Relaxed structures: amorphous SiO2/HfO2 with an oxide layer of 75% Nd and 25% Hg

Each slab has the added oxide between SiO2 below and HfO2 above. Learned potentials melted, quenched and relaxed it. DFT then relaxed only its middle, for up to 12 steps.

A slab (Hf24Hg2Nd6O107Si24), relaxed in r2SCAN:
163
Lattice="10.5 0 0 0 10.5 0 0 0 29" pbc="T T F"
O 6.141 0.869 5.061
O 5.346 5.989 5.239
O 4.824 8.987 5.182
O 8.602 1.873 5.348
O 6.362 3.542 5.287
O 3.577 0.885 5.681
Si 7.016 2.098 5.688
Si 4.957 0.007 5.789
O 0.947 1.643 5.822
O 10.083 3.88 5.811
Si 5.143 7.518 5.849
O 1.465 5.712 5.915
O 9.335 6.486 5.872
Si 9.977 2.309 6.157
Si 5.979 4.816 6.217
O 6.708 7.78 6.329
Si 10.425 5.354 6.367
Si 2.174 0.802 6.502
O 1.809 9.721 6.473
Si 7.979 6.825 6.747
O 3.753 7.246 6.712
O 7.331 5.355 6.936
Si 2.366 6.455 7.066
O 6.782 2.084 7.3
O 5.356 10.391 7.386
O 5.014 4.557 7.498
O 1.222 7.476 7.611
O 9.706 1.882 7.703
Si 1.21 9.049 7.821
O 10.347 5.186 7.982
O 2.41 1.189 8.098
O 8.545 7.534 8.067
O 10.334 9.829 8.096
Si 6.513 0.741 8.157
O 2.702 5.34 8.193
O 7.905 10.429 8.176
Si 9.359 0.531 8.537
Si 4.13 4.897 8.814
O 2.132 9.395 9.15
Si 10.358 4.914 9.526
Si 2.358 0.475 9.589
O 6.097 1.366 9.58
O 4.229 3.461 9.614
Si 8.288 6.949 9.577
O 8.773 5.419 9.847
O 4.544 6.072 9.826
O 6.792 7.185 10.007
O 9.305 0.896 10.118
O 0.212 3.483 10.064
O 3.713 0.951 10.28
Si 4.85 2.114 10.319
O 0.745 6.114 10.261
O 9.246 7.711 10.76
O 1.374 0.694 10.898
Si 5.614 6.564 10.96
Hg 10.286 9.739 11.104
Si 10.328 6.63 11.5
O 5.03 7.905 11.693
O 5.171 2.3 11.864
Nd 9.482 2.787 11.854
O 6.044 5.412 11.961
O 9.931 5.339 12.355
O 0.674 7.582 12.492
Hg 2.325 8.72 12.697
O 3.894 10.02 12.727
O 6.55 9.932 12.784
Si 5.201 9.028 12.877
Nd 2.704 1.738 13.032
O 3.287 3.916 13.012
O 0.645 2.749 13.273
O 8.524 1.244 13.403
Nd 5.56 3.812 13.524
Nd 1.501 5.146 13.541
Si 7.238 0.421 13.914
O 5.094 8.265 14.286
O 6.164 1.442 14.596
O 8.308 4.346 14.599
O 2.418 7.201 14.632
O 8.206 7.228 14.742
O 6.08 5.661 14.999
Si 7.707 5.724 15.187
O 7.703 9.891 15.164
O 2.154 10.16 15.193
O 2.874 2.299 15.358
O 10.165 8.79 15.427
O 3.627 4.893 15.495
Hf 4.402 6.826 15.455
O 1.066 4.277 15.612
Nd 9.697 2.606 15.714
Si 8.579 8.56 15.652
Si 2.574 3.759 16.025
Hf 1.535 8.429 16.01
Hf 2.629 0.719 16.847
O 7.997 5.77 16.803
Nd 6.143 0.794 16.932
O 3.146 7.323 17.041
O 5.557 7.266 17.109
O 4.274 9.752 17.08
O 8.261 8.397 17.237
O 0.938 1.76 17.294
O 8.124 1.829 17.27
O 4.211 1.79 17.587
O 0.633 7.13 17.57
O 9.719 3.813 17.686
O 2.606 3.878 17.656
O 6.131 3.753 17.825
O 1.695 9.563 17.783
Hf 6.335 5.699 18.19
Hf 9.624 5.758 18.151
Hf 2.481 5.939 18.338
Hf 4.649 8.474 18.518
O 6.23 9.767 18.786
Hf 7.932 2.987 18.934
O 4.346 5.267 18.87
Hf 0.842 2.97 18.974
Hf 4.445 3.129 19.051
O 0.846 5.053 19.105
O 7.991 5.05 19.182
Hf 0.626 8.631 19.198
Hf 7.938 8.831 19.196
O 9.622 9.85 19.256
O 6.25 7.301 19.545
O 6.162 2.107 19.647
O 9.523 7.277 19.608
O 2.658 7.506 19.598
O 2.624 2.216 19.664
O 9.651 2.179 19.697
O 0.886 3.336 21.299
O 4.38 3.339 21.298
O 7.888 3.336 21.296
O 0.885 8.585 21.294
O 4.38 8.588 21.294
O 7.887 8.586 21.292
O 0.889 0.809 21.489
O 4.388 0.813 21.488
O 7.889 0.811 21.49
O 0.89 6.058 21.49
O 4.387 6.062 21.489
O 7.889 6.06 21.484
Hf 2.637 1.93 21.782
Hf 6.139 1.928 21.78
Hf 9.64 1.927 21.782
Hf 2.638 7.179 21.781
Hf 6.14 7.178 21.776
Hf 9.64 7.177 21.777
Hf 0.889 4.593 22.883
Hf 4.388 4.595 22.881
Hf 7.89 4.594 22.877
Hf 0.888 9.841 22.879
Hf 4.387 9.845 22.879
Hf 7.889 9.84 22.877
O 6.137 3.303 23.248
O 9.637 8.549 23.247
O 2.635 8.552 23.25
O 6.138 8.552 23.244
O 2.639 0.494 23.308
O 6.138 0.492 23.307
O 9.639 0.491 23.309
O 2.637 3.303 23.254
O 9.639 3.3 23.252
O 2.64 5.745 23.311
O 6.141 5.744 23.304
O 9.637 5.743 23.306

A slab (Hf24Hg2Nd6O107Si24), relaxed in r2SCAN:
163
Lattice="10.5 0 0 0 10.5 0 0 0 29" pbc="T T F"
O 1.266 4.502 5.059
O 9.204 5.132 5.235
O 0.423 7.21 5.167
O 2.024 1.841 5.384
O 6.231 4.824 5.423
O 7.524 7.031 5.492
O 1.295 9.807 5.452
Si 0.225 5.643 5.623
O 9.134 9.117 5.607
O 6.347 9.361 5.573
O 3.734 3.728 5.767
Si 7.704 5.474 5.83
Si 2.143 3.384 5.888
Si 0.193 8.676 5.892
O 3.873 10.435 5.976
Si 2.305 0.413 6.117
Si 7.675 8.526 6.054
Si 4.957 4.532 6.452
Si 5.14 9.681 6.649
O 4.251 5.845 7.09
O 0.579 5.734 7.217
O 1.551 3.405 7.429
O 7.866 5.01 7.378
O 4.654 8.32 7.388
O 0.396 8.59 7.484
O 2.048 0.667 7.701
O 5.615 3.677 7.669
O 7.579 8.41 7.679
O 5.914 10.472 7.85
O 7.849 2.363 8.118
Si 7.139 3.821 8.198
Si 4.088 7.032 8.178
Si 1.022 4.642 8.341
O 2.556 7.418 8.528
Si 7.001 9.549 8.674
Si 1.189 8.236 8.832
O 10.087 4.346 9.045
O 8.304 10.432 9.029
Si 2.333 0.492 9.272
O 5.126 6.631 9.332
Si 7.982 1.449 9.51
O 3.895 0.569 9.726
O 6.941 4.579 9.686
O 1.732 9.532 9.684
O 1.891 4.779 9.773
O 0.253 7.509 9.849
O 1.352 1.557 9.933
O 6.074 9.342 9.999
O 6.488 1.409 10.215
Nd 9.134 6.022 10.189
Si 5.896 5.689 10.387
Si 5.322 0.259 10.474
O 9.195 1.888 10.459
Si 0.198 1.661 11.076
O 6.951 6.629 11.178
Si 1.3 4.509 11.343
O 4.824 5.052 11.354
O 0.681 3.038 11.8
O 0.11 5.498 11.84
O 2.953 7.135 11.809
O 9.027 7.826 11.845
Nd 0.874 8.564 12.045
O 4.964 0.13 12.053
O 0.316 0.495 12.165
O 2.577 4.575 12.334
Si 3.668 5.78 12.296
Si 7.585 7.547 12.476
O 6.721 8.888 12.654
Si 6.035 10.216 13.23
O 7.012 0.97 13.357
O 4.442 6.041 13.723
O 7.529 6.647 13.787
O 9.036 2.469 13.867
Hg 3.98 8.152 13.92
O 2.245 9.367 13.899
O 0.212 7.737 13.986
Nd 0.618 1.997 14.29
Nd 9.713 5.706 14.35
Si 7.949 1.517 14.556
O 1.064 4.19 14.747
O 5.381 9.858 14.682
O 8.589 0.127 15.248
Hf 1.286 8.467 15.452
O 0.66 0.022 15.682
O 7.101 2.2 15.741
O 7.965 4.925 15.68
Nd 5.814 5.656 15.685
O 3.931 4.351 16.019
O 0.64 6.516 16.136
Hf 2.062 5 16.227
O 3.091 7.581 16.199
Si 9.713 10.192 16.354
O 9.964 2.627 16.476
Hg 6.369 9.608 16.534
O 9.865 8.598 16.592
Hf 8.11 3.457 16.954
Nd 4.05 2.552 17.596
O 1.784 3.585 17.626
O 9.497 0.421 17.782
O 5.364 0.826 17.799
O 6.243 4.044 17.814
O 5.257 6.556 17.822
O 9.342 5.498 17.941
O 2.058 1.055 18.062
O 2.023 6.02 18.142
Hf 0.026 7.146 18.184
Hf 3.476 7.472 18.237
Hf 0.31 2.158 18.276
O 1.635 8.598 18.438
O 7.081 9.358 18.468
O 8.793 2.936 18.829
O 4.038 9.089 19.229
O 9.452 8.294 19.348
O 3.964 3.839 19.433
Hf 5.563 5.207 19.36
Hf 2.23 10.26 19.537
Hf 5.585 10.434 19.513
Hf 8.896 10.105 19.571
Hf 2.128 4.684 19.656
Hf 9.218 4.672 19.721
O 0.534 3.464 19.853
O 0.283 0.632 19.992
O 3.791 6.292 20.03
O 3.835 0.95 20.123
O 7.385 5.677 20.061
O 0.357 6.055 20.063
O 7.325 0.782 20.177
O 2.094 4.902 21.738
O 5.597 4.894 21.741
O 9.094 4.897 21.739
O 2.089 10.148 21.738
O 5.595 10.145 21.744
O 9.085 10.148 21.742
O 2.094 2.173 21.94
O 5.594 2.169 21.947
O 9.092 2.173 21.942
O 2.092 7.425 21.924
O 5.591 7.419 21.932
O 9.089 7.422 21.928
Hf 0.341 1.058 22.228
Hf 3.842 1.058 22.234
Hf 7.343 1.056 22.235
Hf 0.34 6.307 22.216
Hf 3.84 6.306 22.222
Hf 7.341 6.303 22.222
Hf 2.094 3.644 23.324
Hf 5.596 3.641 23.329
Hf 9.096 3.644 23.326
Hf 2.09 8.889 23.317
Hf 5.592 8.886 23.322
Hf 9.09 8.887 23.32
O 0.343 4.933 23.689
O 3.841 4.932 23.694
O 7.346 4.931 23.697
O 0.342 7.737 23.744
O 3.838 7.737 23.748
O 7.341 7.735 23.749
O 0.337 10.178 23.693
O 3.837 10.176 23.696
O 7.339 10.175 23.702
O 0.345 2.492 23.755
O 3.843 2.492 23.761
O 7.345 2.49 23.763

A slab (Hf24Hg2Nd6O107Si24), relaxed in r2SCAN:
163
Lattice="10.5 0 0 0 10.5 0 0 0 29" pbc="T T F"
O 7.487 4.775 5.036
O 4.785 4.361 5.145
O 6.222 2.207 5.308
O 2.153 3.563 5.505
O 9.976 4.324 5.469
O 9.567 6.902 5.501
Si 6.265 3.812 5.594
O 1.538 8.068 5.721
O 0.274 1.742 5.795
Si 8.825 5.439 5.798
O 9.984 9.557 5.89
O 6.051 10.086 5.868
O 8.296 1.01 5.961
Si 0.625 3.317 6.039
Si 3.409 4.463 6.028
O 2.889 5.972 6.05
O 4.306 8.141 6.125
Si 10.488 8.053 6.239
Si 6.728 1.001 6.292
Si 9.77 0.587 6.382
Si 2.859 7.511 6.489
Si 5.507 8.925 6.871
O 6.395 3.799 7.214
O 8.242 5.737 7.285
O 6.797 7.999 7.309
O 0.604 3.731 7.593
O 3.838 4.085 7.562
O 6.477 1.127 7.92
O 0.049 7.833 7.89
O 9.853 0.628 7.989
Si 7.15 6.618 8.102
O 2.609 7.785 8.073
Si 5.287 4.387 8.224
O 4.895 9.647 8.189
O 5.663 5.964 8.29
Si 1.252 8.087 8.935
Si 5.738 0.225 9.043
Si 1.016 3.312 9.15
Si 10.472 0.435 9.442
O 0.908 1.741 9.578
O 7.654 6.822 9.598
O 0.884 9.575 9.577
O 2.521 3.583 9.691
O 5.183 3.936 9.763
O 4.768 1.067 10.011
O 6.904 10.085 9.992
O 0.03 4.182 10.076
O 1.373 7.013 10.125
O 9.283 0.568 10.568
Si 3.788 3.921 10.618
Si 7.744 0.384 11.127
O 3.464 5.42 11.176
Si 2.18 6.413 11.424
O 6.84 1.749 11.484
Si 5.13 1.509 11.56
Si 10.332 4.485 11.657
Nd 6.985 6.272 11.685
O 4.186 2.858 11.78
O 8.837 4.93 11.959
O 0.944 5.593 12.15
O 2.598 7.631 12.326
O 7.917 10.142 12.538
O 10.449 3.139 12.582
O 5.963 8.212 12.639
O 4.813 0.439 12.653
Hg 1.019 1.454 12.708
O 8.469 7.66 12.938
O 1.692 10.137 12.901
Nd 0.274 8.317 13.212
O 6.345 4.634 13.285
Si 7.334 8.781 13.292
Nd 8.143 3.332 13.642
Nd 3.903 9.101 13.639
O 1.742 8.002 14.847
O 7.122 9.07 14.861
O 9.844 9.553 14.934
O 2.779 4.904 15.096
Nd 5.159 4.513 15.191
O 8.935 4.654 15.22
O 6.701 2.415 15.286
O 3.458 0.095 15.442
O 4.604 7.08 15.36
Hg 1.094 0.13 15.602
O 0.879 2.29 15.918
Hf 2.656 6.762 15.972
O 3.798 2.638 16.247
Hf 8.463 9.116 16.372
Hf 2.02 3.679 16.516
Si 8.434 5.437 16.514
Si 3.915 1.05 16.641
O 8.951 7.022 16.565
Si 6.838 1.695 16.702
O 6.796 5.33 16.665
O 8.093 0.669 16.979
O 5.484 0.782 17.163
O 1.391 5.733 17.279
O 3.296 8.325 17.282
Hf 5.196 7.408 17.367
O 4.048 5.655 17.54
O 6.834 8.657 17.661
O 10.074 8.992 17.748
O 2.937 0.726 17.938
O 6.661 2.81 17.911
O 9.296 4.948 17.861
Hf 10.21 7.017 18.403
O 2.488 3.575 18.507
O 6.311 6.439 18.821
Hf 6.019 4.535 19.072
Hf 2.564 5.544 19.137
Nd 9.723 0.348 19.156
O 1.662 7.495 19.23
Hf 2.955 9.118 19.171
O 4.725 8.19 19.325
O 0.493 2.293 19.386
Hf 6.228 1.351 19.546
Hf 9.535 3.707 19.546
O 4.713 2.612 19.608
O 8.72 7.438 19.562
Hf 2.668 1.86 19.66
O 8.2 2.095 19.719
Hf 6.873 8.169 19.698
O 0.65 5.138 19.918
O 7.536 10.157 19.93
O 1.428 10.447 19.939
O 4.326 0.164 20.031
O 7.779 4.724 20.029
O 4.34 5.185 20.052
O 2.678 3.708 21.624
O 6.18 3.705 21.622
O 9.675 3.707 21.621
O 2.682 8.958 21.628
O 6.176 8.957 21.621
O 9.677 8.956 21.624
O 2.678 0.986 21.82
O 6.176 0.985 21.82
O 9.677 0.983 21.818
O 2.678 6.236 21.818
O 6.178 6.234 21.816
O 9.678 6.235 21.818
Hf 0.927 5.123 22.106
Hf 4.428 5.122 22.104
Hf 7.927 5.122 22.105
Hf 0.927 10.373 22.109
Hf 4.426 10.371 22.11
Hf 7.925 10.372 22.106
Hf 2.677 2.459 23.208
Hf 6.177 2.459 23.209
Hf 9.676 2.46 23.206
Hf 2.679 7.707 23.21
Hf 6.178 7.708 23.206
Hf 9.678 7.708 23.209
O 0.926 1.314 23.633
O 4.425 1.312 23.635
O 7.927 1.313 23.631
O 0.924 3.755 23.579
O 4.428 3.754 23.58
O 7.927 3.756 23.582
O 0.928 6.563 23.633
O 4.429 6.561 23.631
O 7.928 6.563 23.63
O 0.926 9.004 23.584
O 4.431 9.003 23.586
O 7.925 9.005 23.581

A slab (Hf24Hg2Nd6O107Si24), relaxed in r2SCAN:
163
Lattice="10.5 0 0 0 10.5 0 0 0 29" pbc="T T F"
O 8.751 1.072 5.119
O 0.899 1.515 5.236
O 9.747 3.645 5.327
O 7.981 8.925 5.397
O 6.188 0.344 5.597
O 9.071 6.394 5.603
O 3.649 1.097 5.651
Si 9.928 2.061 5.707
Si 7.746 10.481 5.836
O 7.373 4.471 5.976
Si 8.949 4.845 6.108
Si 2.13 1.106 6.234
Si 8.864 7.868 6.278
Si 5.07 1.144 6.449
O 10.311 8.581 6.357
O 5.533 2.681 6.615
O 1.906 10.106 6.811
Si 6.373 3.944 7.126
O 9.815 1.931 7.336
O 8.029 0.079 7.442
O 2.064 2.247 7.368
O 5.334 5.141 7.467
Si 0.784 9.171 7.494
O 9.45 4.824 7.665
O 8.181 7.773 7.763
O 4.922 0.519 7.949
O 1.421 7.861 8.18
Si 9.256 0.728 8.275
O 7.304 3.575 8.42
O 10.433 10.126 8.506
O 3.167 4.187 8.616
Si 4.35 5.271 8.735
Si 2.384 2.801 8.831
O 3.718 6.763 8.815
Si 8.437 4.637 8.923
Si 7.708 7.607 9.314
Si 2.622 7.798 9.326
Si 4.111 0.241 9.353
O 3.068 1.488 9.543
O 7.827 6.005 9.457
O 3.292 9.309 9.463
O 8.913 1.357 9.678
O 1.075 3.09 9.712
O 6.27 7.992 10.022
O 5.22 5.154 10.095
O 8.797 8.482 10.143
O 9.184 4.108 10.235
O 5.215 0.318 10.571
O 2.061 7.091 10.701
Si 0.092 3.626 10.83
O 4.92 2.802 10.872
Si 8.909 1.387 11.278
Si 4.84 4.336 11.439
Si 5.765 1.559 11.475
O 7.384 1.814 11.575
O 0.678 4.914 11.605
O 3.276 4.792 11.73
Si 6.231 7.938 11.719
Si 8.774 8.988 11.698
O 10.051 2.451 11.845
Si 2.049 5.883 11.829
O 9.407 10.485 11.871
O 7.214 9.205 12.139
O 7.034 6.642 12.152
O 9.661 7.963 12.526
O 4.805 8.075 12.504
O 5.771 4.32 12.722
Nd 8.806 5.676 12.961
O 5.467 1.516 13.068
O 1.864 6.433 13.287
Hg 3.276 1.633 13.722
Si 4.345 8.146 14.12
O 8.213 3.94 14.233
Nd 0.716 8.309 14.165
O 3.026 9.127 14.24
Hf 6.416 3.127 14.268
O 0.7 10.495 14.79
O 9.329 6.717 14.941
O 4.126 6.752 14.917
O 5.593 8.674 15.046
O 7.615 1.616 15.149
O 0.355 4.508 15.248
Hg 6.687 10.343 15.186
Nd 9.969 2.216 15.266
O 4.9 3.635 15.4
O 4.2 0.829 15.52
Nd 2.838 4.971 15.586
Hf 2.43 0.07 15.94
O 1.643 2.089 15.929
Si 10.315 5.882 15.906
O 1.159 6.849 15.968
Nd 5.018 7.541 17.205
O 2.709 8.941 17.163
Nd 4.881 2.302 17.499
O 9.863 5.948 17.485
O 6.956 8.825 17.508
O 10.039 0.901 17.614
O 10.012 3.342 17.61
O 6.881 3.524 17.623
O 2.855 3.663 17.581
O 3.053 6.221 17.639
O 6.81 6.205 17.695
O 10.129 8.552 17.711
O 2.862 0.914 17.802
O 6.769 0.907 17.757
Hf 1.415 7.561 18.008
Hf 1.308 2.329 18.088
Hf 8.352 7.547 18.125
Hf 8.304 2.233 18.215
O 4.797 8.975 19.028
Hf 3.17 4.918 19.242
Hf 6.582 4.872 19.198
Hf 6.576 10.061 19.21
Hf 10.123 10.08 19.233
O 4.842 3.776 19.276
Hf 10.054 4.783 19.289
Hf 3.189 10.112 19.306
O 1.3 3.752 19.53
O 1.442 8.992 19.462
O 8.374 3.682 19.639
O 1.252 6.278 19.607
O 8.373 8.948 19.581
O 4.84 0.912 19.701
O 8.407 0.948 19.749
O 1.228 1.029 19.71
O 4.855 6.202 19.691
O 8.45 6.237 19.707
O 3.096 5.071 21.367
O 6.597 5.072 21.365
O 10.104 5.079 21.37
O 3.097 10.323 21.363
O 6.601 10.322 21.363
O 10.096 10.328 21.365
O 3.099 2.349 21.56
O 6.601 2.348 21.559
O 10.099 2.356 21.556
O 3.099 7.598 21.562
O 6.601 7.598 21.56
O 10.101 7.604 21.559
Hf 1.347 1.237 21.845
Hf 4.848 1.235 21.847
Hf 8.351 1.236 21.849
Hf 8.351 6.487 21.849
Hf 1.349 6.485 21.854
Hf 4.849 6.485 21.851
Hf 6.6 3.82 22.949
Hf 3.1 9.072 22.947
Hf 6.601 9.071 22.948
Hf 10.1 9.074 22.949
Hf 3.098 3.82 22.951
Hf 10.1 3.822 22.951
O 1.349 5.115 23.33
O 4.848 5.113 23.323
O 8.347 5.114 23.321
O 1.348 10.366 23.318
O 4.849 10.364 23.32
O 8.348 10.364 23.324
O 1.347 2.672 23.375
O 4.85 2.672 23.373
O 8.351 2.673 23.377
O 1.349 7.925 23.378
O 4.85 7.923 23.374
O 8.351 7.923 23.376

A slab (Hf24Hg2Nd6O107Si24), relaxed in r2SCAN:
163
Lattice="10.5 0 0 0 10.5 0 0 0 30" pbc="T T F"
O 8.5 3.417 5.15
O 6.526 1.433 5.669
Si 7.221 2.867 6.07
O 3.839 0.305 6.238
O 5.876 3.805 6.283
Si 9.366 3.855 6.54
Si 5.399 0.698 6.635
O 9.153 5.465 6.692
O 0.466 3.497 6.76
O 6.089 9.77 6.903
O 1.533 9.385 7.089
Si 2.679 0.043 7.386
O 8.234 2.994 7.422
O 3.312 3.668 7.383
O 7.688 7.738 7.48
O 1.906 1.447 7.618
Si 4.943 3.433 7.593
Si 1.785 3.06 7.685
O 5.182 1.82 7.825
Si 8.811 6.591 7.813
O 10.291 7.312 8.005
Si 6.584 8.789 8.07
Si 1.046 8.331 8.268
O 2.461 7.602 8.712
O 5.242 8.067 8.693
O 3.459 9.999 8.732
O 5.672 4.279 8.773
O 8.081 5.749 9.01
O 7.314 9.8 9.119
O 10.012 1.11 9.232
O 1.367 3.552 9.181
Si 3.756 8.474 9.264
O 0.505 9.265 9.482
Si 6.738 5.086 9.725
Hg 8.967 2.655 9.899
Si 10.361 10.48 10.336
O 0.58 5.632 10.515
O 7.33 3.766 10.622
Si 1.373 4.254 10.633
O 6.04 6.232 10.607
Si 7.391 10.007 10.734
O 4.045 8.145 10.823
O 6.86 1.042 11.007
O 2.916 4.376 11.099
O 8.984 9.98 11.128
O 0.892 0.559 11.449
O 6.552 8.786 11.415
Si 5.454 7.543 11.468
O 5.07 2.913 11.555
O 0.583 3.177 11.596
Si 6.609 2.529 11.66
Hg 0.751 6.983 11.973
Si 3.716 3.512 12.231
Si 1.218 1.869 12.378
O 2.793 2.211 12.548
O 5.098 6.994 12.915
O 7.427 2.651 12.997
O 4.056 4.523 13.409
O 0.852 8.361 13.383
O 6.607 5.031 13.656
O 0.53 1.648 13.802
Si 5.141 5.684 13.932
Si 7.199 3.654 14.364
O 0.746 5.921 14.543
Si 0.506 7.473 14.762
Nd 9.411 10.264 14.791
O 7.3 10.304 15.025
O 9.492 7.971 15.099
O 8.555 3.8 15.154
O 6.078 2.953 15.275
Si 1.073 1.67 15.443
O 4.722 5.995 15.419
O 1.36 0.067 15.505
O 4.655 9.639 15.646
O 2.226 2.719 15.701
O 1.467 8.026 15.996
Si 6.151 9.902 16.127
O 10.186 1.944 16.206
Nd 0.675 4.53 16.408
Nd 4.331 3.818 16.693
O 6.5 8.396 16.783
Si 1.233 9.485 16.759
Nd 4.132 7.833 16.988
Nd 7.796 2.715 17.175
O 10.149 9.631 17.166
O 6.371 0.524 17.322
O 2.66 5.262 17.339
Nd 8.542 7.62 17.323
O 9.527 5.484 17.494
O 6.315 4.463 17.564
O 2.553 9.655 17.616
O 8.119 1.166 19.126
O 0.895 3.876 19.123
O 4.529 6.394 19.053
O 4.615 9.053 19.124
O 1.001 1.099 19.189
O 4.411 1.079 19.227
O 4.307 3.809 19.158
O 7.872 6.408 19.233
O 8.097 9.083 19.161
O 8.095 3.807 19.282
O 0.94 6.387 19.269
Hf 6.214 0.008 19.388
O 0.908 9.109 19.445
Hf 6.202 5.145 19.481
Hf 2.666 5.227 19.452
Hf 9.723 5.221 19.559
Hf 2.707 10.43 19.579
Hf 9.794 10.424 19.598
Hf 4.43 2.522 20.743
Hf 0.985 2.563 20.722
Hf 4.53 7.791 20.739
Hf 8.037 2.493 20.803
Hf 0.972 7.726 20.823
Hf 7.916 7.821 20.805
O 6.255 1.433 20.853
O 2.792 6.687 20.917
O 2.699 1.436 21.035
O 9.769 1.394 21.035
O 6.189 6.664 21.024
O 9.663 6.691 21.005
O 6.183 3.932 21.144
O 6.263 9.242 21.145
O 9.759 3.936 21.23
O 2.668 3.969 21.163
O 2.82 9.206 21.2
O 9.636 9.228 21.255
O 0.975 2.822 22.885
O 4.472 2.815 22.887
O 7.969 2.818 22.89
O 0.973 8.072 22.886
O 4.474 8.066 22.878
O 7.973 8.07 22.882
O 0.975 0.098 23.073
O 4.475 0.093 23.081
O 7.975 0.098 23.075
O 0.972 5.349 23.084
O 4.473 5.34 23.074
O 7.974 5.345 23.077
Hf 2.72 4.23 23.369
Hf 6.223 4.226 23.368
Hf 9.724 4.232 23.371
Hf 2.724 9.48 23.364
Hf 6.225 9.48 23.364
Hf 9.725 9.481 23.365
Hf 0.975 1.565 24.467
Hf 4.474 1.563 24.471
Hf 7.974 1.563 24.471
Hf 0.974 6.819 24.471
Hf 4.474 6.814 24.462
Hf 7.974 6.816 24.465
O 2.72 2.857 24.843
O 6.219 2.859 24.847
O 9.726 2.857 24.841
O 2.726 8.109 24.837
O 6.223 8.108 24.836
O 9.723 8.111 24.839
O 2.722 0.415 24.893
O 6.227 0.417 24.892
O 9.725 0.415 24.893
O 2.726 5.668 24.895
O 6.224 5.667 24.888
O 9.721 5.669 24.899

A slab (Hf24Hg2Nd6O107Si24), relaxed in r2SCAN:
163
Lattice="10.5 0 0 0 10.5 0 0 0 29" pbc="T T F"
O 1.021 2.878 5.109
O 8.848 3.365 5.089
O 9.662 0.844 5.239
O 8.934 8.699 5.236
O 3.728 3.622 5.274
O 1.872 5.429 5.296
O 8.555 5.945 5.318
O 5.6 1.878 5.577
Si 10.038 2.383 5.629
O 6.349 4.383 5.571
Si 2.183 3.877 5.704
Si 7.954 4.515 5.835
O 3.03 7.819 5.923
Si 5.149 3.364 6.022
Si 9.135 7.288 6.038
Si 8.817 10.15 5.971
O 4.617 9.996 6.091
O 7.244 10.468 6.088
O 0.26 7.228 6.215
Si 1.817 6.752 6.251
Si 5.798 0.552 6.467
Si 4.233 8.568 6.758
O 5.679 7.827 6.953
O 10.024 2.492 7.257
O 2.139 3.711 7.325
O 8.223 7.359 7.397
O 8.171 4.303 7.45
O 9.385 9.998 7.472
O 4.959 3.397 7.65
O 2.187 6.271 7.762
O 5.723 0.973 8.05
Si 6.803 7.678 8.122
Si 9.48 3.697 8.198
O 0.044 4.913 8.301
O 3.749 8.803 8.272
O 1.15 9.013 8.27
Si 1.66 4.864 8.357
Si 5.304 2.363 8.811
Si 10.202 9.527 8.754
O 6.822 8.99 9.03
Si 2.47 9.24 9.147
O 6.416 6.451 9.154
O 2.222 0.301 9.535
O 9.67 8.158 9.493
O 3.938 2.056 9.559
O 9.335 2.951 9.639
O 2.179 4.565 9.837
O 10.095 0.151 9.939
O 6.244 2.974 9.955
O 8.528 5.225 10.187
Si 3.002 1.273 10.548
Si 7.159 6.017 10.516
O 2.622 8.48 10.582
Si 8.947 3.84 10.928
Si 9.435 7.737 11.009
Nd 6.14 9.508 11.035
O 7.834 7.37 11.223
Si 2.715 3.99 11.258
Si 9.429 0.176 11.423
O 7.824 0.396 11.439
O 2.205 2.393 11.416
O 4.271 4.001 11.398
O 3.824 0.155 11.464
Si 5.898 3.536 11.527
O 6.277 5.214 11.559
O 0.027 6.697 11.584
O 7.783 3.325 11.867
O 10.185 4.104 11.936
O 9.615 9.078 11.93
Si 2.951 9.272 11.982
O 2.009 4.964 12.383
Si 0.453 5.411 12.472
O 9.989 1.113 12.609
O 5.717 2.358 12.65
O 4.115 8.517 12.79
O 1.689 9.706 12.819
O 6.648 8.84 13.225
Nd 7.699 1.825 13.588
O 0.012 5.717 14.018
Hg 8.642 8.866 14.038
Nd 1.047 0.657 14.389
Hf 5.084 9.202 14.452
Hg 0.551 7.546 14.91
O 3.679 0.132 14.971
O 9.096 0.183 15.135
O 6.364 0.257 15.099
O 8.252 3.17 15.416
O 5.341 3.24 15.737
O 0.996 9.322 15.769
Hf 4.896 1.421 16.011
O 5.453 8.137 15.999
Nd 10.314 4.115 16.065
O 1.42 2.419 16.227
O 1.123 6.003 16.443
O 6.761 5.738 16.569
Hf 7.894 0.002 16.75
Hf 6.938 3.823 16.863
O 6.417 1.25 17.399
Hf 6.465 7.414 17.505
O 3.662 1.328 17.646
O 8.206 8.562 17.579
O 9.101 1.135 17.684
O 8.757 4.472 17.714
Nd 1.972 10.029 17.81
O 3.324 4.665 17.936
O 2.854 7.939 18.032
Hf 2.256 2.85 18.117
Hf 1.876 6.157 18.218
O 0.793 4.238 18.531
O 5.622 9.166 18.627
O 5.985 3.556 18.746
O 1.137 1.496 19.015
O 5.466 6.526 19.002
O 0.198 9.574 19.085
O 0.181 6.683 19.178
Nd 5.169 1.049 19.43
Hf 9.769 1.038 19.529
Hf 4.58 4.691 19.515
Hf 9.53 4.79 19.469
Hf 9.318 8.219 19.465
Hf 4.188 8.142 19.552
O 3.438 2.948 19.937
O 8.854 2.885 20.01
O 8.314 6.421 19.977
O 3.333 9.943 19.962
O 8.369 9.998 20.042
O 3.134 6.316 20.06
O 9.694 1.169 21.644
O 9.694 4.665 21.648
O 9.694 8.17 21.646
O 4.446 1.172 21.664
O 4.444 4.671 21.663
O 4.447 8.166 21.662
O 7.165 1.166 21.848
O 7.165 4.667 21.841
O 7.166 8.165 21.838
O 1.918 1.169 21.851
O 1.92 4.665 21.853
O 1.921 8.17 21.852
Hf 3.036 2.916 22.149
Hf 8.283 2.917 22.126
Hf 3.037 6.418 22.146
Hf 8.285 6.416 22.126
Hf 3.035 9.919 22.145
Hf 8.283 9.916 22.125
Hf 0.442 1.166 23.234
Hf 5.701 1.165 23.245
Hf 0.446 4.664 23.236
Hf 5.702 4.666 23.242
Hf 0.446 8.167 23.233
Hf 5.703 8.164 23.241
O 4.407 2.92 23.622
O 9.651 2.916 23.601
O 4.406 6.418 23.622
O 9.652 6.417 23.6
O 4.406 9.919 23.617
O 9.65 9.922 23.599
O 1.593 2.914 23.67
O 6.85 2.917 23.659
O 1.592 6.416 23.663
O 6.85 6.416 23.657
O 1.591 9.917 23.666
O 6.849 9.91 23.659
